Relaxed structures from a DFT study of these cases:
- a 2-atom Pd cluster on Ru(0001), with a quarter layer of O in hcp hollows (2×2)
- a single Pd adatom on Ru(0001), with a quarter layer of O in hcp hollows (2×2)
- a 3-atom Pd cluster on Ru(0001), with a quarter layer of O in hcp hollows (2×2)
- a 4-atom Pd cluster on Ru(0001), with a quarter layer of O in hcp hollows (2×2)
- a 5-atom Pd cluster on Ru(0001), with a quarter layer of O in hcp hollows (2×2)
- a 6-atom Pd cluster on Ru(0001), with a quarter layer of O in hcp hollows (2×2)

They can include metastable forms and reference structures, such as a clean host or a free molecule. Learned potentials proposed many of the starting structures, and made any amorphous part.

A slab (O4Pd4Ru64), relaxed in r2SCAN+rVV10 with the first 32 atoms held:
72
Lattice="10.788 0 0 -5.394 9.3427 0 0 0 26" pbc="T T F"
Ru -0.004 1.56 2
Ru 2.693 1.56 2
Ru 5.39 1.56 2
Ru 8.087 1.56 2
Ru -1.353 3.896 2
Ru 1.344 3.896 2
Ru 4.041 3.896 2
Ru 6.738 3.896 2
Ru -2.701 6.231 2
Ru -0.004 6.231 2
Ru 2.693 6.231 2
Ru 5.39 6.231 2
Ru -4.05 8.567 2
Ru -1.353 8.567 2
Ru 1.344 8.567 2
Ru 4.041 8.567 2
Ru 1.344 0.781 4.126
Ru 4.041 0.781 4.126
Ru 6.738 0.781 4.126
Ru 9.435 0.781 4.126
Ru -0.004 3.117 4.126
Ru 2.693 3.117 4.126
Ru 5.39 3.117 4.126
Ru 8.087 3.117 4.126
Ru -1.353 5.453 4.126
Ru 1.344 5.453 4.126
Ru 4.041 5.453 4.126
Ru 6.738 5.453 4.126
Ru -2.701 7.788 4.126
Ru -0.004 7.788 4.126
Ru 2.693 7.788 4.126
Ru 5.39 7.788 4.126
Ru -0.007 1.559 6.209
Ru 5.392 1.559 6.209
Ru -2.702 6.231 6.228
Ru 2.692 6.234 6.209
Ru 2.693 1.53 6.27
Ru 8.087 1.538 6.258
Ru -1.336 3.91 6.278
Ru 1.318 3.911 6.271
Ru 4.067 3.91 6.27
Ru 6.721 3.91 6.278
Ru -0.008 6.209 6.278
Ru 5.394 6.21 6.279
Ru -4.029 8.574 6.279
Ru -1.374 8.574 6.278
Ru 1.363 8.578 6.258
Ru 4.023 8.578 6.259
Ru 6.831 0.728 8.34
Ru 9.343 0.728 8.34
Ru 2.693 3.117 8.322
Ru 8.087 3.112 8.278
Ru 0 7.791 8.278
Ru 5.385 7.791 8.279
Ru 2.693 7.895 8.34
Ru 1.398 0.73 8.378
Ru 3.987 0.729 8.377
Ru -0.022 3.19 8.379
Ru 5.408 3.19 8.378
Ru -1.277 5.409 8.384
Ru 1.272 5.432 8.379
Ru 4.113 5.432 8.378
Ru 6.661 5.408 8.385
Ru -2.701 7.878 8.385
O -0.085 1.514 9.502
O 5.471 1.513 9.501
O -2.702 6.232 9.508
O 2.692 6.324 9.502
Pd 2.694 1.528 10.499
Pd 1.328 3.905 10.5
Pd 4.07 3.91 10.499
Pd 2.698 3.113 12.551

A slab (O4Pd4Ru64), relaxed in r2SCAN+rVV10 with the first 32 atoms held:
72
Lattice="10.788 0 0 -5.394 9.3427 0 0 0 26" pbc="T T F"
Ru -0.004 1.56 2
Ru 2.693 1.56 2
Ru 5.39 1.56 2
Ru 8.087 1.56 2
Ru -1.353 3.896 2
Ru 1.344 3.896 2
Ru 4.041 3.896 2
Ru 6.738 3.896 2
Ru -2.701 6.231 2
Ru -0.004 6.231 2
Ru 2.693 6.231 2
Ru 5.39 6.231 2
Ru -4.05 8.567 2
Ru -1.353 8.567 2
Ru 1.344 8.567 2
Ru 4.041 8.567 2
Ru 1.344 0.781 4.126
Ru 4.041 0.781 4.126
Ru 6.738 0.781 4.126
Ru 9.435 0.781 4.126
Ru -0.004 3.117 4.126
Ru 2.693 3.117 4.126
Ru 5.39 3.117 4.126
Ru 8.087 3.117 4.126
Ru -1.353 5.453 4.126
Ru 1.344 5.453 4.126
Ru 4.041 5.453 4.126
Ru 6.738 5.453 4.126
Ru -2.701 7.788 4.126
Ru -0.004 7.788 4.126
Ru 2.693 7.788 4.126
Ru 5.39 7.788 4.126
Ru -0.007 1.568 6.231
Ru 5.392 1.562 6.223
Ru 1.331 3.893 6.231
Ru -2.698 6.226 6.214
Ru 5.415 6.218 6.238
Ru 1.336 8.578 6.234
Ru 4.046 8.576 6.241
Ru 8.083 1.542 6.266
Ru 2.696 1.555 6.282
Ru -1.331 3.898 6.278
Ru 4.055 3.888 6.256
Ru 6.725 3.904 6.269
Ru -0.008 6.208 6.259
Ru 2.686 6.227 6.255
Ru -4.033 8.559 6.267
Ru -1.368 8.57 6.271
Ru 2.729 3.132 8.35
Ru 8.103 3.098 8.302
Ru -1.315 5.425 8.349
Ru 4.136 5.439 8.307
Ru 0.035 7.765 8.285
Ru 2.688 7.79 8.322
Ru 5.358 7.765 8.283
Ru 1.429 0.706 8.367
Ru 3.94 0.739 8.366
Ru 6.768 0.753 8.39
Ru 9.409 0.763 8.379
Ru -0.049 3.159 8.413
Ru 5.373 3.217 8.364
Ru 6.668 5.396 8.365
Ru 1.307 5.502 8.378
Ru -2.69 7.875 8.37
O 5.295 1.598 9.509
O -2.714 6.228 9.504
O 0.077 1.482 9.553
O 1.399 3.942 9.591
Pd 2.846 6.114 10.443
Pd 8.08 1.494 10.495
Pd 1.315 8.386 10.484
Pd 4.112 8.439 10.483

A slab (O4Pd4Ru64), relaxed in RPBE with the first 32 atoms held:
72
Lattice="10.788 0 0 -5.394 9.3427 0 0 0 26" pbc="T T F"
Ru -0.004 1.56 2
Ru 2.693 1.56 2
Ru 5.39 1.56 2
Ru 8.087 1.56 2
Ru -1.353 3.896 2
Ru 1.344 3.896 2
Ru 4.041 3.896 2
Ru 6.738 3.896 2
Ru -2.701 6.231 2
Ru -0.004 6.231 2
Ru 2.693 6.231 2
Ru 5.39 6.231 2
Ru -4.05 8.567 2
Ru -1.353 8.567 2
Ru 1.344 8.567 2
Ru 4.041 8.567 2
Ru 1.344 0.781 4.126
Ru 4.041 0.781 4.126
Ru 6.738 0.781 4.126
Ru 9.435 0.781 4.126
Ru -0.004 3.117 4.126
Ru 2.693 3.117 4.126
Ru 5.39 3.117 4.126
Ru 8.087 3.117 4.126
Ru -1.353 5.453 4.126
Ru 1.344 5.453 4.126
Ru 4.041 5.453 4.126
Ru 6.738 5.453 4.126
Ru -2.701 7.788 4.126
Ru -0.004 7.788 4.126
Ru 2.693 7.788 4.126
Ru 5.39 7.788 4.126
Ru 2.696 1.543 6.3
Ru 8.091 1.541 6.334
Ru -0.005 1.559 6.255
Ru 5.394 1.557 6.258
Ru -1.338 3.906 6.32
Ru 1.33 3.905 6.318
Ru 4.057 3.904 6.326
Ru 6.72 3.904 6.33
Ru -2.701 6.231 6.252
Ru -0.005 6.215 6.318
Ru 2.693 6.23 6.271
Ru 5.389 6.213 6.327
Ru -4.036 8.572 6.3
Ru -1.366 8.573 6.302
Ru 1.358 8.57 6.33
Ru 4.023 8.576 6.329
Ru 1.443 0.732 8.423
Ru 3.959 0.726 8.424
Ru 2.695 3.114 8.359
Ru 8.088 3.117 8.421
Ru -0.003 7.787 8.365
Ru 5.389 7.792 8.38
Ru -2.704 7.89 8.425
Ru 6.787 0.738 8.493
Ru 9.41 0.746 8.521
Ru 0.008 3.195 8.465
Ru 5.382 3.179 8.489
Ru -1.295 5.435 8.478
Ru 1.267 5.403 8.46
Ru 4.111 5.406 8.482
Ru 6.676 5.434 8.482
Ru 2.683 7.827 8.5
O 0.154 1.572 9.647
O 5.281 1.498 9.653
O 2.655 6.15 9.674
O -2.699 6.352 9.652
Pd 8.049 1.516 10.712
Pd -1.285 3.937 10.674
Pd 6.678 3.929 10.687
Pd 4.015 8.492 10.66

A slab (O4Pd4Ru64), relaxed in PBEsol with the first 32 atoms held:
72
Lattice="10.788 0 0 -5.394 9.3427 0 0 0 26" pbc="T T F"
Ru -0.004 1.56 2
Ru 2.693 1.56 2
Ru 5.39 1.56 2
Ru 8.087 1.56 2
Ru -1.353 3.896 2
Ru 1.344 3.896 2
Ru 4.041 3.896 2
Ru 6.738 3.896 2
Ru -2.701 6.231 2
Ru -0.004 6.231 2
Ru 2.693 6.231 2
Ru 5.39 6.231 2
Ru -4.05 8.567 2
Ru -1.353 8.567 2
Ru 1.344 8.567 2
Ru 4.041 8.567 2
Ru 1.344 0.781 4.126
Ru 4.041 0.781 4.126
Ru 6.738 0.781 4.126
Ru 9.435 0.781 4.126
Ru -0.004 3.117 4.126
Ru 2.693 3.117 4.126
Ru 5.39 3.117 4.126
Ru 8.087 3.117 4.126
Ru -1.353 5.453 4.126
Ru 1.344 5.453 4.126
Ru 4.041 5.453 4.126
Ru 6.738 5.453 4.126
Ru -2.701 7.788 4.126
Ru -0.004 7.788 4.126
Ru 2.693 7.788 4.126
Ru 5.39 7.788 4.126
Ru 2.697 1.54 6.245
Ru -0.001 1.559 6.209
Ru 5.393 1.556 6.213
Ru -2.701 6.232 6.209
Ru 2.693 6.228 6.223
Ru -4.034 8.572 6.246
Ru -1.369 8.574 6.247
Ru 8.09 1.537 6.261
Ru -1.331 3.909 6.253
Ru 1.332 3.907 6.258
Ru 4.056 3.905 6.265
Ru 6.713 3.908 6.261
Ru -0.004 6.215 6.259
Ru 5.389 6.214 6.268
Ru 1.355 8.568 6.266
Ru 4.023 8.574 6.263
Ru 1.448 0.727 8.322
Ru 3.956 0.722 8.322
Ru 2.694 3.113 8.262
Ru 8.089 3.115 8.301
Ru 0.011 3.198 8.348
Ru -0.004 7.788 8.267
Ru 5.389 7.792 8.285
Ru -2.704 7.891 8.325
Ru 6.79 0.736 8.372
Ru 9.411 0.748 8.381
Ru 5.38 3.182 8.368
Ru -1.289 5.431 8.362
Ru 1.265 5.402 8.353
Ru 4.118 5.404 8.371
Ru 6.672 5.43 8.367
Ru 2.681 7.832 8.374
O 5.3 1.509 9.485
O 0.132 1.571 9.48
O 2.663 6.163 9.502
O -2.699 6.329 9.487
Pd 8.072 1.529 10.503
Pd -1.335 3.894 10.465
Pd 6.737 3.872 10.476
Pd 3.973 8.546 10.457

A slab (O4Pd4Ru64), relaxed in RPBE with the first 32 atoms held:
72
Lattice="10.788 0 0 -5.394 9.3427 0 0 0 26" pbc="T T F"
Ru -0.004 1.56 2
Ru 2.693 1.56 2
Ru 5.39 1.56 2
Ru 8.087 1.56 2
Ru -1.353 3.896 2
Ru 1.344 3.896 2
Ru 4.041 3.896 2
Ru 6.738 3.896 2
Ru -2.701 6.231 2
Ru -0.004 6.231 2
Ru 2.693 6.231 2
Ru 5.39 6.231 2
Ru -4.05 8.567 2
Ru -1.353 8.567 2
Ru 1.344 8.567 2
Ru 4.041 8.567 2
Ru 1.344 0.781 4.126
Ru 4.041 0.781 4.126
Ru 6.738 0.781 4.126
Ru 9.435 0.781 4.126
Ru -0.004 3.117 4.126
Ru 2.693 3.117 4.126
Ru 5.39 3.117 4.126
Ru 8.087 3.117 4.126
Ru -1.353 5.453 4.126
Ru 1.344 5.453 4.126
Ru 4.041 5.453 4.126
Ru 6.738 5.453 4.126
Ru -2.701 7.788 4.126
Ru -0.004 7.788 4.126
Ru 2.693 7.788 4.126
Ru 5.39 7.788 4.126
Ru -0.006 1.559 6.25
Ru 2.692 1.539 6.333
Ru 8.086 1.544 6.303
Ru 5.391 1.56 6.25
Ru -1.336 3.907 6.332
Ru 1.326 3.906 6.335
Ru 4.059 3.906 6.336
Ru 6.721 3.907 6.332
Ru -2.701 6.231 6.269
Ru -0.006 6.211 6.332
Ru 2.693 6.231 6.25
Ru 5.391 6.21 6.332
Ru -4.032 8.575 6.332
Ru -1.371 8.575 6.331
Ru 1.359 8.575 6.305
Ru 4.027 8.574 6.304
Ru 6.824 0.732 8.426
Ru 9.35 0.732 8.424
Ru 2.693 3.117 8.446
Ru 8.087 3.112 8.367
Ru -0.001 7.79 8.366
Ru 5.387 7.79 8.367
Ru 2.693 7.888 8.427
Ru 1.393 0.733 8.481
Ru 3.994 0.732 8.479
Ru -0.021 3.185 8.484
Ru 5.406 3.186 8.486
Ru -1.288 5.416 8.484
Ru 1.278 5.434 8.482
Ru 4.109 5.433 8.485
Ru 6.675 5.416 8.482
Ru -2.701 7.863 8.484
O -0.103 1.504 9.644
O 5.487 1.506 9.647
O -2.701 6.232 9.671
O 2.694 6.341 9.651
Pd 2.691 1.485 10.675
Pd 1.29 3.921 10.686
Pd 4.071 3.914 10.692
Pd 2.656 3.064 12.796

A slab (O4Pd4Ru64), relaxed in PBEsol with the first 32 atoms held:
72
Lattice="10.788 0 0 -5.394 9.3427 0 0 0 26" pbc="T T F"
Ru -0.004 1.56 2
Ru 2.693 1.56 2
Ru 5.39 1.56 2
Ru 8.087 1.56 2
Ru -1.353 3.896 2
Ru 1.344 3.896 2
Ru 4.041 3.896 2
Ru 6.738 3.896 2
Ru -2.701 6.231 2
Ru -0.004 6.231 2
Ru 2.693 6.231 2
Ru 5.39 6.231 2
Ru -4.05 8.567 2
Ru -1.353 8.567 2
Ru 1.344 8.567 2
Ru 4.041 8.567 2
Ru 1.344 0.781 4.126
Ru 4.041 0.781 4.126
Ru 6.738 0.781 4.126
Ru 9.435 0.781 4.126
Ru -0.004 3.117 4.126
Ru 2.693 3.117 4.126
Ru 5.39 3.117 4.126
Ru 8.087 3.117 4.126
Ru -1.353 5.453 4.126
Ru 1.344 5.453 4.126
Ru 4.041 5.453 4.126
Ru 6.738 5.453 4.126
Ru -2.701 7.788 4.126
Ru -0.004 7.788 4.126
Ru 2.693 7.788 4.126
Ru 5.39 7.788 4.126
Ru 8.087 1.54 6.248
Ru -0.007 1.559 6.206
Ru 5.392 1.558 6.206
Ru -2.701 6.231 6.223
Ru 2.692 6.234 6.206
Ru 1.361 8.576 6.249
Ru 4.025 8.576 6.249
Ru 2.693 1.531 6.261
Ru -1.337 3.909 6.269
Ru 1.319 3.91 6.262
Ru 4.066 3.91 6.261
Ru 6.722 3.909 6.269
Ru -0.007 6.211 6.269
Ru 5.393 6.211 6.27
Ru -4.03 8.574 6.269
Ru -1.372 8.574 6.269
Ru 6.826 0.73 8.325
Ru 9.347 0.731 8.325
Ru 2.693 3.117 8.31
Ru 8.087 3.111 8.266
Ru 0.001 7.791 8.267
Ru 5.385 7.791 8.267
Ru 2.693 7.89 8.325
Ru 1.395 0.731 8.364
Ru 3.991 0.731 8.364
Ru -0.023 3.186 8.365
Ru 5.408 3.186 8.364
Ru -1.282 5.412 8.368
Ru 1.275 5.434 8.365
Ru 4.11 5.434 8.364
Ru 6.667 5.411 8.369
Ru -2.701 7.871 8.369
O -0.084 1.514 9.482
O 5.469 1.514 9.482
O -2.702 6.231 9.49
O 2.692 6.323 9.482
Pd 2.694 1.541 10.47
Pd 1.335 3.901 10.471
Pd 4.058 3.904 10.47
Pd 2.696 3.115 12.512

A slab (O4Pd5Ru64), relaxed in r2SCAN+rVV10 with the first 32 atoms held:
73
Lattice="10.788 0 0 -5.394 9.3427 0 0 0 26" pbc="T T F"
Ru -0.004 1.56 2
Ru 2.693 1.56 2
Ru 5.39 1.56 2
Ru 8.087 1.56 2
Ru -1.353 3.896 2
Ru 1.344 3.896 2
Ru 4.041 3.896 2
Ru 6.738 3.896 2
Ru -2.701 6.231 2
Ru -0.004 6.231 2
Ru 2.693 6.231 2
Ru 5.39 6.231 2
Ru -4.05 8.567 2
Ru -1.353 8.567 2
Ru 1.344 8.567 2
Ru 4.041 8.567 2
Ru 1.344 0.781 4.126
Ru 4.041 0.781 4.126
Ru 6.738 0.781 4.126
Ru 9.435 0.781 4.126
Ru -0.004 3.117 4.126
Ru 2.693 3.117 4.126
Ru 5.39 3.117 4.126
Ru 8.087 3.117 4.126
Ru -1.353 5.453 4.126
Ru 1.344 5.453 4.126
Ru 4.041 5.453 4.126
Ru 6.738 5.453 4.126
Ru -2.701 7.788 4.126
Ru -0.004 7.788 4.126
Ru 2.693 7.788 4.126
Ru 5.39 7.788 4.126
Ru -0.008 1.558 6.218
Ru 5.389 1.559 6.219
Ru -2.704 6.232 6.212
Ru 2.69 6.231 6.231
Ru 2.691 1.54 6.252
Ru 8.085 1.542 6.273
Ru -1.332 3.908 6.263
Ru 1.33 3.904 6.265
Ru 4.055 3.905 6.266
Ru 6.717 3.907 6.262
Ru -0.007 6.214 6.266
Ru 5.389 6.214 6.266
Ru -4.033 8.573 6.255
Ru -1.37 8.572 6.254
Ru 1.358 8.569 6.272
Ru 4.028 8.567 6.272
Ru 1.441 0.722 8.338
Ru 3.938 0.719 8.338
Ru 2.693 3.112 8.27
Ru 8.086 3.113 8.314
Ru -0.003 7.788 8.289
Ru 5.389 7.788 8.291
Ru -2.702 7.896 8.341
Ru 6.766 0.747 8.398
Ru 9.402 0.745 8.399
Ru 0.002 3.2 8.367
Ru 5.382 3.201 8.367
Ru -1.291 5.431 8.375
Ru 1.25 5.389 8.372
Ru 4.13 5.392 8.372
Ru 6.671 5.43 8.375
Ru 2.692 7.81 8.416
O 0.123 1.566 9.501
O 5.255 1.566 9.499
O 2.69 6.094 9.518
O -2.704 6.329 9.508
Pd -1.328 3.897 10.503
Pd 6.712 3.897 10.503
Pd 1.305 8.534 10.504
Pd 4.078 8.533 10.504
Pd 8.086 1.545 10.56

A slab (O4Pd5Ru64), relaxed in r2SCAN+rVV10 with the first 32 atoms held:
73
Lattice="10.788 0 0 -5.394 9.3427 0 0 0 26" pbc="T T F"
Ru -0.004 1.56 2
Ru 2.693 1.56 2
Ru 5.39 1.56 2
Ru 8.087 1.56 2
Ru -1.353 3.896 2
Ru 1.344 3.896 2
Ru 4.041 3.896 2
Ru 6.738 3.896 2
Ru -2.701 6.231 2
Ru -0.004 6.231 2
Ru 2.693 6.231 2
Ru 5.39 6.231 2
Ru -4.05 8.567 2
Ru -1.353 8.567 2
Ru 1.344 8.567 2
Ru 4.041 8.567 2
Ru 1.344 0.781 4.126
Ru 4.041 0.781 4.126
Ru 6.738 0.781 4.126
Ru 9.435 0.781 4.126
Ru -0.004 3.117 4.126
Ru 2.693 3.117 4.126
Ru 5.39 3.117 4.126
Ru 8.087 3.117 4.126
Ru -1.353 5.453 4.126
Ru 1.344 5.453 4.126
Ru 4.041 5.453 4.126
Ru 6.738 5.453 4.126
Ru -2.701 7.788 4.126
Ru -0.004 7.788 4.126
Ru 2.693 7.788 4.126
Ru 5.39 7.788 4.126
Ru -0.003 1.56 6.209
Ru 5.388 1.558 6.213
Ru -2.704 6.233 6.21
Ru 2.69 6.231 6.226
Ru 2.695 1.539 6.255
Ru 8.087 1.533 6.271
Ru -1.329 3.911 6.264
Ru 1.328 3.908 6.27
Ru 4.059 3.908 6.277
Ru 6.71 3.91 6.27
Ru -0.006 6.21 6.273
Ru 5.387 6.211 6.28
Ru -4.032 8.574 6.256
Ru -1.371 8.575 6.258
Ru 1.357 8.57 6.281
Ru 4.018 8.576 6.273
Ru 1.446 0.728 8.338
Ru 3.954 0.722 8.339
Ru 2.695 3.111 8.274
Ru 8.089 3.116 8.314
Ru -0.005 7.787 8.28
Ru 5.387 7.793 8.293
Ru -2.706 7.894 8.342
Ru 6.788 0.73 8.38
Ru 9.406 0.738 8.397
Ru 0.012 3.204 8.363
Ru 5.377 3.191 8.383
Ru -1.288 5.431 8.375
Ru 1.257 5.399 8.372
Ru 4.119 5.404 8.388
Ru 6.664 5.43 8.383
Ru 2.681 7.843 8.393
O 5.307 1.516 9.5
O 0.119 1.574 9.497
O 2.661 6.168 9.518
O -2.701 6.323 9.505
Pd 8.066 1.519 10.521
Pd -1.32 3.9 10.501
Pd 6.741 3.88 10.511
Pd 3.982 8.543 10.497
Pd 8.099 3.084 12.569

A slab (O4Pd5Ru64), relaxed in r2SCAN+rVV10 with the first 32 atoms held:
73
Lattice="10.788 0 0 -5.394 9.3427 0 0 0 26" pbc="T T F"
Ru -0.004 1.56 2
Ru 2.693 1.56 2
Ru 5.39 1.56 2
Ru 8.087 1.56 2
Ru -1.353 3.896 2
Ru 1.344 3.896 2
Ru 4.041 3.896 2
Ru 6.738 3.896 2
Ru -2.701 6.231 2
Ru -0.004 6.231 2
Ru 2.693 6.231 2
Ru 5.39 6.231 2
Ru -4.05 8.567 2
Ru -1.353 8.567 2
Ru 1.344 8.567 2
Ru 4.041 8.567 2
Ru 1.344 0.781 4.126
Ru 4.041 0.781 4.126
Ru 6.738 0.781 4.126
Ru 9.435 0.781 4.126
Ru -0.004 3.117 4.126
Ru 2.693 3.117 4.126
Ru 5.39 3.117 4.126
Ru 8.087 3.117 4.126
Ru -1.353 5.453 4.126
Ru 1.344 5.453 4.126
Ru 4.041 5.453 4.126
Ru 6.738 5.453 4.126
Ru -2.701 7.788 4.126
Ru -0.004 7.788 4.126
Ru 2.693 7.788 4.126
Ru 5.39 7.788 4.126
Ru -0.001 1.569 6.231
Ru 5.389 1.567 6.228
Ru -1.341 3.889 6.224
Ru 2.687 6.228 6.21
Ru 5.367 6.219 6.234
Ru -4.053 8.58 6.248
Ru -1.343 8.58 6.24
Ru 2.696 1.543 6.267
Ru 8.083 1.554 6.282
Ru 1.323 3.898 6.271
Ru 4.052 3.899 6.267
Ru 6.73 3.886 6.256
Ru -2.689 6.23 6.255
Ru 0.002 6.21 6.254
Ru 1.358 8.57 6.269
Ru 4.03 8.562 6.271
Ru 2.672 3.105 8.301
Ru 8.05 3.131 8.35
Ru 1.307 5.426 8.342
Ru 6.666 5.446 8.303
Ru -2.686 7.804 8.331
Ru -0.041 7.76 8.287
Ru 5.41 7.762 8.303
Ru 6.837 0.744 8.365
Ru 9.348 0.707 8.365
Ru 1.373 0.767 8.376
Ru 4.013 0.765 8.387
Ru 0.039 3.165 8.409
Ru 5.407 3.22 8.372
Ru 4.078 5.403 8.354
Ru -1.305 5.492 8.357
Ru 2.677 7.883 8.371
O -0.084 1.488 9.544
O 5.485 1.599 9.512
O 2.675 6.241 9.524
O -1.411 3.938 9.591
Pd 2.718 1.51 10.499
Pd 5.412 6.144 10.486
Pd -2.686 6.162 10.465
Pd -1.262 8.428 10.495
Pd -4.045 8.494 10.519

A slab (O4Pd5Ru64), relaxed in RPBE with the first 32 atoms held:
73
Lattice="10.788 0 0 -5.394 9.3427 0 0 0 26" pbc="T T F"
Ru -0.004 1.56 2
Ru 2.693 1.56 2
Ru 5.39 1.56 2
Ru 8.087 1.56 2
Ru -1.353 3.896 2
Ru 1.344 3.896 2
Ru 4.041 3.896 2
Ru 6.738 3.896 2
Ru -2.701 6.231 2
Ru -0.004 6.231 2
Ru 2.693 6.231 2
Ru 5.39 6.231 2
Ru -4.05 8.567 2
Ru -1.353 8.567 2
Ru 1.344 8.567 2
Ru 4.041 8.567 2
Ru 1.344 0.781 4.126
Ru 4.041 0.781 4.126
Ru 6.738 0.781 4.126
Ru 9.435 0.781 4.126
Ru -0.004 3.117 4.126
Ru 2.693 3.117 4.126
Ru 5.39 3.117 4.126
Ru 8.087 3.117 4.126
Ru -1.353 5.453 4.126
Ru 1.344 5.453 4.126
Ru 4.041 5.453 4.126
Ru 6.738 5.453 4.126
Ru -2.701 7.788 4.126
Ru -0.004 7.788 4.126
Ru 2.693 7.788 4.126
Ru 5.39 7.788 4.126
Ru 2.693 1.543 6.297
Ru 8.087 1.544 6.339
Ru -0.01 1.556 6.261
Ru 5.395 1.556 6.261
Ru -1.339 3.904 6.32
Ru 1.33 3.903 6.317
Ru 4.056 3.903 6.317
Ru 6.725 3.904 6.32
Ru -2.701 6.231 6.252
Ru -0.006 6.216 6.316
Ru 2.693 6.232 6.273
Ru 5.392 6.216 6.316
Ru -4.037 8.571 6.299
Ru -1.365 8.571 6.299
Ru 1.359 8.569 6.331
Ru 4.026 8.569 6.331
Ru 1.437 0.727 8.422
Ru 3.949 0.727 8.422
Ru 2.693 3.112 8.353
Ru 8.087 3.115 8.424
Ru -0.002 7.788 8.379
Ru 5.387 7.788 8.379
Ru -2.701 7.889 8.424
Ru 6.764 0.747 8.52
Ru 9.41 0.747 8.52
Ru 0.002 3.195 8.468
Ru 5.383 3.195 8.468
Ru -1.296 5.437 8.475
Ru 1.263 5.394 8.463
Ru 4.123 5.394 8.463
Ru 6.681 5.437 8.475
Ru 2.693 7.801 8.539
O 0.154 1.57 9.648
O 5.232 1.57 9.648
O 2.693 6.068 9.671
O -2.701 6.351 9.653
Pd 8.087 1.547 10.744
Pd -1.288 3.938 10.679
Pd 6.673 3.938 10.679
Pd 1.272 8.5 10.682
Pd 4.114 8.5 10.682

A slab (O4Pd5Ru64), relaxed in PBEsol with the first 32 atoms held:
73
Lattice="10.788 0 0 -5.394 9.3427 0 0 0 26" pbc="T T F"
Ru -0.004 1.56 2
Ru 2.693 1.56 2
Ru 5.39 1.56 2
Ru 8.087 1.56 2
Ru -1.353 3.896 2
Ru 1.344 3.896 2
Ru 4.041 3.896 2
Ru 6.738 3.896 2
Ru -2.701 6.231 2
Ru -0.004 6.231 2
Ru 2.693 6.231 2
Ru 5.39 6.231 2
Ru -4.05 8.567 2
Ru -1.353 8.567 2
Ru 1.344 8.567 2
Ru 4.041 8.567 2
Ru 1.344 0.781 4.126
Ru 4.041 0.781 4.126
Ru 6.738 0.781 4.126
Ru 9.435 0.781 4.126
Ru -0.004 3.117 4.126
Ru 2.693 3.117 4.126
Ru 5.39 3.117 4.126
Ru 8.087 3.117 4.126
Ru -1.353 5.453 4.126
Ru 1.344 5.453 4.126
Ru 4.041 5.453 4.126
Ru 6.738 5.453 4.126
Ru -2.701 7.788 4.126
Ru -0.004 7.788 4.126
Ru 2.693 7.788 4.126
Ru 5.39 7.788 4.126
Ru 2.693 1.542 6.243
Ru -0.005 1.557 6.214
Ru 5.391 1.557 6.214
Ru -2.701 6.231 6.208
Ru 2.693 6.23 6.226
Ru -4.034 8.571 6.245
Ru -1.367 8.571 6.245
Ru 8.087 1.544 6.264
Ru -1.333 3.907 6.253
Ru 1.332 3.904 6.257
Ru 4.054 3.904 6.257
Ru 6.719 3.907 6.253
Ru -0.005 6.216 6.259
Ru 5.392 6.216 6.259
Ru 1.356 8.567 6.265
Ru 4.031 8.567 6.265
Ru 1.442 0.722 8.322
Ru 3.945 0.722 8.322
Ru 2.693 3.112 8.258
Ru 8.087 3.112 8.305
Ru -0.004 7.788 8.286
Ru 5.39 7.788 8.285
Ru -2.701 7.89 8.326
Ru 6.764 0.75 8.383
Ru 9.411 0.75 8.383
Ru 0.005 3.197 8.351
Ru 5.382 3.197 8.351
Ru -1.291 5.432 8.362
Ru 1.258 5.394 8.357
Ru 4.129 5.394 8.357
Ru 6.678 5.432 8.362
Ru 2.693 7.804 8.399
O 0.132 1.569 9.481
O 5.256 1.569 9.481
O 2.694 6.093 9.5
O -2.701 6.327 9.49
Pd 8.087 1.543 10.532
Pd -1.343 3.879 10.471
Pd 6.73 3.878 10.47
Pd 1.324 8.548 10.473
Pd 4.063 8.547 10.473

A slab (O4Pd5Ru64), relaxed in RPBE with the first 32 atoms held:
73
Lattice="10.788 0 0 -5.394 9.3427 0 0 0 26" pbc="T T F"
Ru -0.004 1.56 2
Ru 2.693 1.56 2
Ru 5.39 1.56 2
Ru 8.087 1.56 2
Ru -1.353 3.896 2
Ru 1.344 3.896 2
Ru 4.041 3.896 2
Ru 6.738 3.896 2
Ru -2.701 6.231 2
Ru -0.004 6.231 2
Ru 2.693 6.231 2
Ru 5.39 6.231 2
Ru -4.05 8.567 2
Ru -1.353 8.567 2
Ru 1.344 8.567 2
Ru 4.041 8.567 2
Ru 1.344 0.781 4.126
Ru 4.041 0.781 4.126
Ru 6.738 0.781 4.126
Ru 9.435 0.781 4.126
Ru -0.004 3.117 4.126
Ru 2.693 3.117 4.126
Ru 5.39 3.117 4.126
Ru 8.087 3.117 4.126
Ru -1.353 5.453 4.126
Ru 1.344 5.453 4.126
Ru 4.041 5.453 4.126
Ru 6.738 5.453 4.126
Ru -2.701 7.788 4.126
Ru -0.004 7.788 4.126
Ru 2.693 7.788 4.126
Ru 5.39 7.788 4.126
Ru 2.696 1.543 6.3
Ru 8.091 1.539 6.333
Ru -0.004 1.558 6.253
Ru 5.393 1.556 6.254
Ru -1.336 3.906 6.32
Ru 1.329 3.905 6.322
Ru 4.061 3.904 6.33
Ru 6.719 3.906 6.329
Ru -2.702 6.231 6.25
Ru -0.006 6.213 6.324
Ru 2.693 6.23 6.267
Ru 5.39 6.212 6.332
Ru -4.036 8.572 6.301
Ru -1.364 8.573 6.303
Ru 1.359 8.57 6.338
Ru 4.022 8.577 6.333
Ru 1.443 0.732 8.423
Ru 3.963 0.727 8.425
Ru 2.695 3.111 8.36
Ru 8.089 3.117 8.427
Ru -0.005 7.788 8.368
Ru 5.39 7.791 8.381
Ru -2.704 7.887 8.427
Ru 6.785 0.734 8.486
Ru 9.411 0.74 8.519
Ru 0.01 3.198 8.462
Ru 5.38 3.182 8.488
Ru -1.292 5.434 8.476
Ru 1.269 5.404 8.465
Ru 4.11 5.407 8.483
Ru 6.674 5.433 8.482
Ru 2.683 7.83 8.505
O 5.292 1.508 9.648
O 0.146 1.576 9.64
O -2.699 6.342 9.647
O 2.658 6.154 9.673
Pd 8.063 1.516 10.707
Pd -1.3 3.921 10.685
Pd 6.723 3.908 10.695
Pd 4.012 8.502 10.667
Pd 8.095 3.109 12.819
